Relaxed structures: I-42d CuInSe2(101) on P63/mmc ScAl3C3(0001)

2 cells of CuInSe2(101) on 8 of ScAl3C3(0001), with [010] along [01-10]; the film is strained by +3.0% and +0.1% in the plane and −1.3% along its normal. The learned potential PET-MAD placed the film on the substrate, for up to three pairs of terminations. DFT then relaxed up to 6 Å on each side of the interface, with the rest of the substrate held and the rest of the film rigid, and the same atoms of each slab alone.

The interface (72 Al, 72 C, 20 Cu, 20 In, 24 Sc and 40 Se atoms), relaxed in r2SCAN+rVV10:
248
Lattice="-5.0137 -2.8947 0 6.6849 -11.5786 0 0 0 64" pbc="T T F"
Sc 1.793 -14.401 6.837
Sc 0.122 -11.506 6.837
Sc -1.55 -8.611 6.837
Sc -3.221 -5.717 6.837
C 5.107 -10.561 7.881
C 3.436 -7.667 7.881
C 1.765 -4.772 7.881
C 0.093 -1.877 7.881
C 3.251 -13.558 8.087
C 1.58 -10.664 8.087
C -0.091 -7.769 8.087
C -1.762 -4.874 8.087
Al 3.245 -9.706 8.486
Al 1.574 -6.812 8.486
Al -0.097 -3.917 8.486
Al -1.768 -1.022 8.486
Al 1.765 -12.488 8.732
Al 0.094 -9.594 8.732
Al -1.577 -6.699 8.732
Al -3.249 -3.804 8.732
Al 1.673 -10.614 10.646
Al 5.005 -10.621 10.6
C 3.343 -9.651 10.6
Al 0.002 -7.719 10.646
Al 3.334 -7.726 10.6
C 1.672 -6.756 10.6
Al -1.669 -4.825 10.646
Al 1.662 -4.832 10.6
C 0 -3.862 10.6
Al -3.341 -1.93 10.646
Al -0.009 -1.937 10.6
C -1.671 -0.967 10.6
C 1.663 -12.55 10.695
C -0.008 -9.655 10.695
C -1.679 -6.76 10.695
C -3.351 -3.866 10.695
Al 1.671 -12.544 12.663
Al 0 -9.649 12.663
Al 3.342 -9.649 12.663
Al -1.671 -6.754 12.663
Al 1.671 -6.754 12.663
Al -3.342 -3.86 12.663
Al 0 -3.86 12.663
Al -1.671 -0.965 12.663
C 1.671 -10.614 13.372
C 5.014 -10.614 13.372
C 0 -7.719 13.372
C 3.342 -7.719 13.372
C -1.671 -4.824 13.372
C 1.671 -4.824 13.372
C -3.342 -1.93 13.372
C 0 -1.93 13.372
Sc 3.342 -11.579 14.828
Sc 1.671 -8.684 14.828
Sc 5.014 -8.684 14.828
Sc 0 -5.789 14.828
Sc 3.343 -5.789 14.828
Sc -1.671 -2.895 14.828
Sc 1.671 -2.895 14.828
Sc 0 0 14.828
C 1.671 -12.544 16.284
C 0 -9.649 16.284
C 3.342 -9.649 16.284
C -1.671 -6.754 16.284
C 1.671 -6.754 16.284
C -3.342 -3.86 16.284
C 0 -3.86 16.284
C -1.671 -0.965 16.284
Al 1.671 -10.614 16.993
Al 5.014 -10.614 16.993
Al 0 -7.719 16.993
Al 3.342 -7.719 16.993
Al -1.671 -4.824 16.993
Al 1.671 -4.824 16.993
Al -3.342 -1.93 16.993
Al 0 -1.93 16.993
Al 1.671 -12.544 19
C 1.671 -10.614 19
C 5.014 -10.614 19
Al 0 -9.649 19
Al 3.342 -9.649 19
C 0 -7.719 19
C 3.342 -7.719 19
Al -1.671 -6.754 19
Al 1.671 -6.754 19
C -1.671 -4.824 19
C 1.671 -4.824 19
Al -3.342 -3.86 19
Al 0 -3.86 19
C -3.342 -1.93 19
C 0 -1.93 19
Al -1.671 -0.965 19
Al 1.671 -10.614 21.008
Al 5.014 -10.614 21.008
Al 0 -7.719 21.008
Al 3.342 -7.719 21.008
Al -1.671 -4.824 21.008
Al 1.671 -4.824 21.008
Al -3.342 -1.93 21.008
Al 0 -1.93 21.008
C 1.671 -12.544 21.717
C 0 -9.649 21.717
C 3.342 -9.649 21.717
C -1.671 -6.754 21.717
C 1.671 -6.754 21.717
C -3.342 -3.86 21.717
C 0 -3.86 21.717
C -1.671 -0.965 21.717
Sc 3.342 -11.579 23.173
Sc 1.671 -8.684 23.173
Sc 5.014 -8.684 23.173
Sc 0 -5.789 23.173
Sc 3.343 -5.789 23.173
Sc -1.671 -2.895 23.173
Sc 1.671 -2.895 23.173
Sc 0 0 23.173
C 1.671 -10.614 24.629
C 5.014 -10.614 24.629
C 0 -7.719 24.629
C 3.342 -7.719 24.629
C -1.671 -4.824 24.629
C 1.671 -4.824 24.629
C -3.342 -1.93 24.629
C 0 -1.93 24.629
Al 1.671 -12.544 25.338
Al 0 -9.649 25.338
Al 3.342 -9.649 25.338
Al -1.671 -6.754 25.338
Al 1.671 -6.754 25.338
Al -3.342 -3.86 25.338
Al 0 -3.86 25.338
Al -1.671 -0.965 25.338
Al 3.322 -13.513 27.243
Al 1.677 -4.818 27.188
C 4.991 -12.554 27.304
Al 1.693 -10.596 27.327
C 3.357 -9.626 27.347
Al -0.021 -7.726 27.324
C 1.64 -6.738 27.319
C 0.038 -3.842 27.334
C 1.682 -12.524 27.396
C 0.017 -9.646 27.39
C -1.681 -6.752 27.374
C -3.336 -3.848 27.37
Al 0.001 -1.914 27.361
Al 5.027 -10.612 27.465
Al 3.334 -7.686 27.473
Al -1.636 -4.799 27.57
Al 1.614 -6.706 29.297
Al 0.165 -3.795 29.347
Al -1.714 -1.002 29.264
Al 3.427 -9.573 29.353
Al -1.808 -6.759 29.408
Al -3.4 -3.922 29.414
Al 1.618 -12.487 29.486
Al 0.011 -9.719 29.47
C 4.985 -10.691 29.891
C 3.248 -7.669 29.902
C -1.577 -4.768 29.868
C -0.091 -1.934 29.944
C 1.785 -10.532 30.197
C 0.004 -7.695 30.165
C 1.607 -4.884 30.153
C 3.354 -13.484 30.256
Cu 3.272 -5.754 31.003
Cu -0.084 -0.083 31.014
Sc -1.61 -2.882 31.235
Sc 3.504 -11.461 31.313
Sc 1.788 -8.593 31.317
Sc -0.083 -5.773 31.291
Se 3.932 -9.207 32.912
Se -1.966 -4.768 33.097
Cu -1.911 -7.109 33.519
Se -0.721 -0.839 33.546
Se 0.199 -8.095 33.767
Cu 4.056 -11.205 34.174
In -0.144 -10.563 34.692
In -0.834 -3.264 34.818
Se 1.53 -4.3 35.334
Se 2.169 -11.551 35.471
In 1.834 -14.12 35.874
In 1.05 -6.802 35.952
Se 3.323 -7.823 36.796
Se -2.548 -3.464 36.803
Cu 3.078 -10.184 37.27
Cu -2.782 -5.83 37.251
Se 5.134 -11.292 37.883
Se -0.715 -6.95 37.883
Cu -0.789 -9.3 38.515
Cu -1.625 -2.063 38.515
Se 1.389 -10.278 39.003
Se 0.554 -3.042 39.003
In 1.211 -12.784 39.811
In 0.375 -5.547 39.811
Se 2.753 -6.486 40.439
Se -3.096 -2.144 40.439
In 2.377 -9.015 41.071
In -3.473 -4.673 41.071
Se 4.637 -10.111 41.877
Se -1.212 -5.769 41.877
Cu 4.388 -12.487 42.364
Cu -1.461 -8.145 42.364
Se 0.615 -9.253 42.996
Se -0.221 -2.016 42.996
Cu 0.541 -11.602 43.628
Cu -0.295 -4.366 43.628
Se 2.719 -12.581 44.116
Se 1.883 -5.344 44.116
In 1.704 -7.85 44.924
In -4.145 -3.508 44.924
Se 4.083 -8.789 45.551
Se -1.766 -4.447 45.551
In 3.706 -11.318 46.184
In -2.143 -6.976 46.184
Se 0.117 -8.072 46.99
Se -0.719 -0.835 46.99
Cu -0.131 -10.448 47.477
Cu -0.967 -3.211 47.477
Se 1.944 -11.555 48.109
Se 1.108 -4.319 48.109
Cu 1.87 -13.905 48.741
Cu 1.034 -6.668 48.741
Se 3.213 -7.647 49.229
Se -2.637 -3.305 49.229
In 3.034 -10.153 50.036
In -2.815 -5.811 50.036
Se 5.412 -11.092 50.664
Se -0.437 -6.75 50.664
In -0.814 -9.278 51.297
In -1.65 -2.042 51.297
Se 1.436 -10.345 52.098
Se 0.601 -3.109 52.098
Cu 1.197 -12.722 52.599
Cu 0.362 -5.486 52.599
Se 2.444 -6.576 53.218
Se -3.405 -2.234 53.218
Cu 2.185 -8.915 53.926
Cu -3.665 -4.573 53.926
Se 4.415 -9.92 54.243
Se -1.435 -5.578 54.243
In 4.372 -12.428 55.192
In -1.478 -8.086 55.192
In 0.933 -11.408 55.741
In 0.097 -4.171 55.741
Se 0.88 -8.874 55.948
Se 0.045 -1.637 55.948
Se 2.686 -12.56 57.11
Se 1.85 -5.324 57.11

The strained slab of I-42d CuInSe2(101) alone (20 Cu, 20 In and 40 Se atoms), relaxed in r2SCAN+rVV10:
80
Lattice="-5.0137 -2.8947 0 6.6849 -11.5786 0 0 0 38.4" pbc="T T F"
Se 4.053 -8.628 6.87
Se -1.796 -4.288 6.871
Cu 1.954 -8.203 7.588
Cu -3.895 -3.863 7.589
Cu 3.535 -10.39 8.241
Cu -2.307 -6.053 8.241
Se 5.706 -12.039 8.336
Se -0.144 -7.697 8.337
In -0.281 -10.27 9.02
In -1.116 -3.033 9.019
Se 2.084 -11.171 9.844
Se 1.249 -3.933 9.843
In 1.802 -13.74 10.391
In 0.967 -6.502 10.392
Se 3.247 -7.508 11.195
Se -2.602 -3.166 11.195
Cu 2.964 -9.86 11.685
Cu -2.886 -5.518 11.685
Se 5.033 -10.964 12.31
Se -0.816 -6.622 12.31
Cu -0.89 -8.972 12.942
Cu -1.726 -1.735 12.942
Se 1.288 -9.95 13.43
Se 0.452 -2.714 13.43
In 1.109 -12.456 14.237
In 0.274 -5.219 14.237
Se 3.488 -13.395 14.865
Se 2.652 -6.158 14.865
In 2.275 -8.687 15.498
In -3.574 -4.345 15.498
Se 4.535 -9.783 16.304
Se -1.314 -5.441 16.304
Cu 4.287 -12.159 16.791
Cu -1.562 -7.817 16.791
Se 0.513 -8.924 17.422
Se -0.323 -1.688 17.422
Cu 0.439 -11.274 18.055
Cu -0.397 -4.037 18.055
Se 2.617 -12.253 18.542
Se 1.782 -5.016 18.542
In 1.603 -7.522 19.35
In -4.246 -3.18 19.35
Se 3.982 -8.461 19.978
Se -1.868 -4.119 19.978
In 3.604 -10.99 20.61
In -2.245 -6.648 20.61
Se 0.015 -7.744 21.416
Se -0.82 -0.507 21.416
Cu -0.233 -10.12 21.904
Cu -1.068 -2.883 21.904
Se 1.842 -11.227 22.535
Se 1.007 -3.99 22.535
Cu 1.768 -13.577 23.167
Cu 0.933 -6.34 23.167
Se 3.111 -7.319 23.655
Se -2.738 -2.977 23.655
In 2.932 -9.825 24.463
In -2.917 -5.483 24.463
Se 5.311 -10.764 25.091
Se -0.538 -6.422 25.091
In -0.915 -8.95 25.723
In -1.751 -1.714 25.723
Se 1.335 -10.017 26.524
Se 0.499 -2.781 26.524
Cu 1.096 -12.394 27.025
Cu 0.26 -5.158 27.025
Se 3.178 -13.485 27.644
Se 2.342 -6.248 27.644
Cu 2.083 -8.586 28.352
Cu -3.766 -4.244 28.352
Se 4.313 -9.592 28.669
Se -1.536 -5.25 28.669
In 4.27 -12.1 29.618
In -1.579 -7.758 29.618
In 0.832 -11.08 30.167
In -0.004 -3.843 30.167
Se 0.779 -8.545 30.374
Se -0.057 -1.309 30.374
Se 2.584 -12.232 31.537
Se 1.748 -4.996 31.537

The interface (72 Al, 72 C, 20 Cu, 20 In, 24 Sc and 40 Se atoms), relaxed in r2SCAN+rVV10:
248
Lattice="-5.0137 -2.8947 0 6.6849 -11.5786 0 0 0 64" pbc="T T F"
Sc 1.793 -14.401 7.027
Sc 0.122 -11.506 7.027
Sc -1.55 -8.611 7.027
Sc -3.221 -5.717 7.027
C 5.107 -10.561 8.072
C 3.436 -7.667 8.072
C 1.765 -4.772 8.072
C 0.093 -1.877 8.072
C 3.251 -13.558 8.277
C 1.58 -10.664 8.277
C -0.091 -7.769 8.277
C -1.762 -4.874 8.277
Al 3.245 -9.706 8.676
Al 1.574 -6.812 8.676
Al -0.097 -3.917 8.676
Al -1.768 -1.022 8.676
Al 1.765 -12.488 8.922
Al 0.094 -9.594 8.922
Al -1.577 -6.699 8.922
Al -3.249 -3.804 8.922
Al 1.673 -10.614 10.837
Al 5.005 -10.621 10.79
C 3.343 -9.651 10.79
Al 0.002 -7.719 10.837
Al 3.334 -7.726 10.79
C 1.672 -6.756 10.79
Al -1.669 -4.825 10.837
Al 1.662 -4.832 10.79
C 0 -3.862 10.79
Al -3.341 -1.93 10.837
Al -0.009 -1.937 10.79
C -1.671 -0.967 10.79
C 1.663 -12.55 10.885
C -0.008 -9.655 10.885
C -1.679 -6.76 10.885
C -3.351 -3.866 10.885
Al 1.671 -12.544 12.853
Al 0 -9.649 12.853
Al 3.342 -9.649 12.853
Al -1.671 -6.754 12.853
Al 1.671 -6.754 12.853
Al -3.342 -3.86 12.853
Al 0 -3.86 12.853
Al -1.671 -0.965 12.853
C 1.671 -10.614 13.562
C 5.014 -10.614 13.562
C 0 -7.719 13.562
C 3.342 -7.719 13.562
C -1.671 -4.824 13.562
C 1.671 -4.824 13.562
C -3.342 -1.93 13.562
C 0 -1.93 13.562
Sc 3.342 -11.579 15.018
Sc 1.671 -8.684 15.018
Sc 5.014 -8.684 15.018
Sc 0 -5.789 15.018
Sc 3.343 -5.789 15.018
Sc -1.671 -2.895 15.018
Sc 1.671 -2.895 15.018
Sc 0 0 15.018
C 1.671 -12.544 16.474
C 0 -9.649 16.474
C 3.342 -9.649 16.474
C -1.671 -6.754 16.474
C 1.671 -6.754 16.474
C -3.342 -3.86 16.474
C 0 -3.86 16.474
C -1.671 -0.965 16.474
Al 1.671 -10.614 17.183
Al 5.014 -10.614 17.183
Al 0 -7.719 17.183
Al 3.342 -7.719 17.183
Al -1.671 -4.824 17.183
Al 1.671 -4.824 17.183
Al -3.342 -1.93 17.183
Al 0 -1.93 17.183
Al 1.671 -12.544 19.191
C 1.671 -10.614 19.191
C 5.014 -10.614 19.191
Al 0 -9.649 19.191
Al 3.342 -9.649 19.191
C 0 -7.719 19.191
C 3.342 -7.719 19.191
Al -1.671 -6.754 19.191
Al 1.671 -6.754 19.191
C -1.671 -4.824 19.191
C 1.671 -4.824 19.191
Al -3.342 -3.86 19.191
Al 0 -3.86 19.191
C -3.342 -1.93 19.191
C 0 -1.93 19.191
Al -1.671 -0.965 19.191
Al 1.671 -10.614 21.199
Al 5.014 -10.614 21.199
Al 0 -7.719 21.199
Al 3.342 -7.719 21.199
Al -1.671 -4.824 21.199
Al 1.671 -4.824 21.199
Al -3.342 -1.93 21.199
Al 0 -1.93 21.199
C 1.671 -12.544 21.908
C 0 -9.649 21.908
C 3.342 -9.649 21.908
C -1.671 -6.754 21.908
C 1.671 -6.754 21.908
C -3.342 -3.86 21.908
C 0 -3.86 21.908
C -1.671 -0.965 21.908
Sc 3.342 -11.579 23.364
Sc 1.671 -8.684 23.364
Sc 5.014 -8.684 23.364
Sc 0 -5.789 23.364
Sc 3.343 -5.789 23.364
Sc -1.671 -2.895 23.364
Sc 1.671 -2.895 23.364
Sc 0 0 23.364
C 1.671 -10.614 24.82
C 5.014 -10.614 24.82
C 0 -7.719 24.82
C 3.342 -7.719 24.82
C -1.671 -4.824 24.82
C 1.671 -4.824 24.82
C -3.342 -1.93 24.82
C 0 -1.93 24.82
Al 1.671 -12.544 25.528
Al 0 -9.649 25.528
Al 3.342 -9.649 25.528
Al -1.671 -6.754 25.528
Al 1.671 -6.754 25.528
Al -3.342 -3.86 25.528
Al 0 -3.86 25.528
Al -1.671 -0.965 25.528
Al 5.022 -10.611 27.349
Al -0.019 -7.737 27.407
Al 3.312 -13.523 27.511
C 4.974 -12.534 27.5
C 3.4 -9.628 27.533
C 1.641 -6.765 27.511
Al 1.681 -4.827 27.528
C 1.657 -12.549 27.55
C 0.021 -9.645 27.558
Al 3.348 -7.705 27.579
C -1.663 -6.753 27.583
Al -1.645 -4.818 27.568
C -3.331 -3.872 27.553
C 0.021 -3.844 27.562
Al -0.021 -1.906 27.6
Al 1.733 -10.597 27.77
Al 4.935 -12.508 29.47
Al 1.633 -6.764 29.476
Al 1.558 -12.575 29.582
Al -0.013 -9.739 29.582
Al 3.504 -9.613 29.572
Al -1.738 -6.728 29.649
Al -3.352 -3.943 29.571
Al 0.112 -3.812 29.592
C 1.804 -10.585 30.005
C 3.255 -7.71 30.131
C -0.113 -1.878 30.09
C 1.662 -4.93 30.22
C 3.308 -13.503 30.279
C -1.592 -4.78 30.304
C 4.976 -10.727 30.376
C -0.013 -7.728 30.466
Sc 1.72 -8.676 31.534
Sc -1.666 -2.911 31.512
Sc 3.226 -11.597 31.612
Sc 0.078 -5.66 31.649
In 3.35 -5.919 31.689
In -0.037 -0.126 31.668
Se 0.876 -10.802 32.782
Se 0.362 -3.438 33.044
Se 2.018 -6.981 33.695
Se -3.545 -2.364 33.699
Se 4.05 -10.717 34.795
In 4.356 -8.193 34.776
In -1.476 -3.894 34.783
Se -1.757 -6.4 34.892
Cu 6.166 -11.332 35.672
Cu 0.295 -7.033 35.822
Se -0.395 -2.1 36.347
Se 0.471 -9.373 36.375
Cu 2.648 -10.485 36.773
Cu 1.766 -3.202 36.791
Se 2.207 -12.852 37.348
Se 1.39 -5.587 37.372
In 3.635 -6.675 38.18
In -2.214 -2.333 38.18
Se 3.259 -9.204 38.807
Se -2.59 -4.862 38.807
In 5.637 -10.142 39.44
In -0.212 -5.8 39.44
Se -0.393 -8.306 40.246
Se -1.229 -1.069 40.246
Cu 1.789 -9.279 40.733
Cu 0.954 -2.042 40.733
Se 1.71 -11.63 41.365
Se 0.875 -4.393 41.365
Cu 3.782 -12.74 41.997
Cu 2.947 -5.504 41.997
Se 2.705 -7.88 42.485
Se -3.144 -3.538 42.485
In 4.964 -8.978 43.292
In -0.885 -4.636 43.292
Se 4.588 -11.507 43.92
Se -1.261 -7.165 43.92
In 1.118 -8.103 44.553
In 0.282 -0.866 44.553
Se 0.937 -10.608 45.359
Se 0.101 -3.372 45.359
Cu 3.119 -11.581 45.846
Cu 2.283 -4.345 45.846
Se 2.204 -6.696 46.478
Se -3.645 -2.354 46.478
Cu 4.276 -7.806 47.11
Cu -1.573 -3.464 47.11
Se 4.034 -10.182 47.598
Se -1.815 -5.84 47.598
In 6.294 -11.28 48.405
In 0.445 -6.938 48.405
Se 0.068 -9.468 49.033
Se -0.767 -2.231 49.033
In 2.447 -10.405 49.666
In 1.611 -3.169 49.666
Se 2.266 -12.911 50.472
Se 1.43 -5.674 50.472
Cu 3.612 -6.647 50.959
Cu -2.237 -2.305 50.959
Se 3.534 -8.998 51.59
Se -2.316 -4.656 51.59
Cu 5.605 -10.109 52.223
Cu -0.244 -5.767 52.223
Se -0.522 -8.115 52.706
Se -1.357 -0.879 52.706
In 1.757 -9.101 53.517
In 0.922 -1.865 53.517
Se 1.475 -11.674 54.041
Se 0.639 -4.437 54.041
In 3.831 -12.576 54.883
In 2.995 -5.339 54.883
Se 2.861 -7.907 55.557
Se -2.988 -3.565 55.557
Cu 5.108 -9.626 55.668
Cu -0.741 -5.284 55.668
Cu 0.758 -7.401 56.277
Cu -0.077 -0.164 56.277
Se 4.511 -11.354 57.044
Se -1.338 -7.012 57.044

The strained slab of I-42d CuInSe2(101) alone (20 Cu, 20 In and 40 Se atoms), relaxed in r2SCAN+rVV10:
80
Lattice="-5.0137 -2.8947 0 6.6849 -11.5786 0 0 0 38.4" pbc="T T F"
Se 0.966 -10.605 6.859
Se 0.131 -3.369 6.86
Se 1.937 -7.045 8.025
Se -3.912 -2.701 8.027
In 2.723 -11.745 8.23
In 1.888 -4.509 8.232
In 4.295 -7.831 8.781
In -1.555 -3.489 8.781
Se 4.253 -10.341 9.728
Se -1.596 -5.999 9.729
Cu 6.487 -11.341 10.05
Cu 0.639 -6.998 10.049
Se 0.376 -9.342 10.754
Se -0.46 -2.106 10.754
Cu 2.456 -10.433 11.37
Cu 1.62 -3.196 11.371
Se 2.223 -12.812 11.876
Se 1.387 -5.575 11.876
In 3.638 -6.639 12.677
In -2.211 -2.297 12.677
Se 3.262 -9.169 13.305
Se -2.587 -4.827 13.305
In 5.641 -10.107 13.937
In -0.209 -5.765 13.937
Se -0.39 -8.27 14.743
Se -1.225 -1.033 14.743
Cu 1.792 -9.243 15.23
Cu 0.957 -2.006 15.23
Se 1.713 -11.594 15.862
Se 0.878 -4.357 15.862
Cu 3.785 -12.705 16.494
Cu 2.95 -5.468 16.494
Se 2.708 -7.844 16.982
Se -3.141 -3.502 16.982
In 4.968 -8.942 17.79
In -0.882 -4.6 17.79
Se 4.591 -11.471 18.417
Se -1.258 -7.129 18.417
In 1.121 -8.067 19.05
In 0.285 -0.831 19.05
Se 0.94 -10.573 19.856
Se 0.104 -3.336 19.856
Cu 3.122 -11.546 20.343
Cu 2.286 -4.309 20.343
Se 2.207 -6.66 20.975
Se -3.642 -2.318 20.975
Cu 4.279 -7.771 21.607
Cu -1.57 -3.429 21.607
Se 4.038 -10.146 22.095
Se -1.812 -5.805 22.095
In 6.297 -11.245 22.902
In 0.448 -6.903 22.902
Se 0.072 -9.432 23.53
Se -0.764 -2.195 23.53
In 2.45 -10.37 24.163
In 1.614 -3.133 24.163
Se 2.269 -12.875 24.969
Se 1.433 -5.639 24.969
Cu 3.616 -6.612 25.456
Cu -2.234 -2.27 25.456
Se 3.537 -8.963 26.087
Se -2.313 -4.621 26.087
Cu 5.609 -10.073 26.72
Cu -0.241 -5.731 26.72
Se -0.519 -8.08 27.203
Se -1.354 -0.843 27.203
In 1.761 -9.066 28.014
In 0.925 -1.829 28.014
Se 1.478 -11.638 28.538
Se 0.642 -4.402 28.538
In 3.834 -12.54 29.38
In 2.998 -5.303 29.38
Se 2.864 -7.872 30.054
Se -2.985 -3.53 30.054
Cu 5.111 -9.591 30.165
Cu -0.738 -5.249 30.165
Cu 0.762 -7.365 30.774
Cu -0.074 -0.129 30.774
Se 4.514 -11.319 31.541
Se -1.335 -6.977 31.541
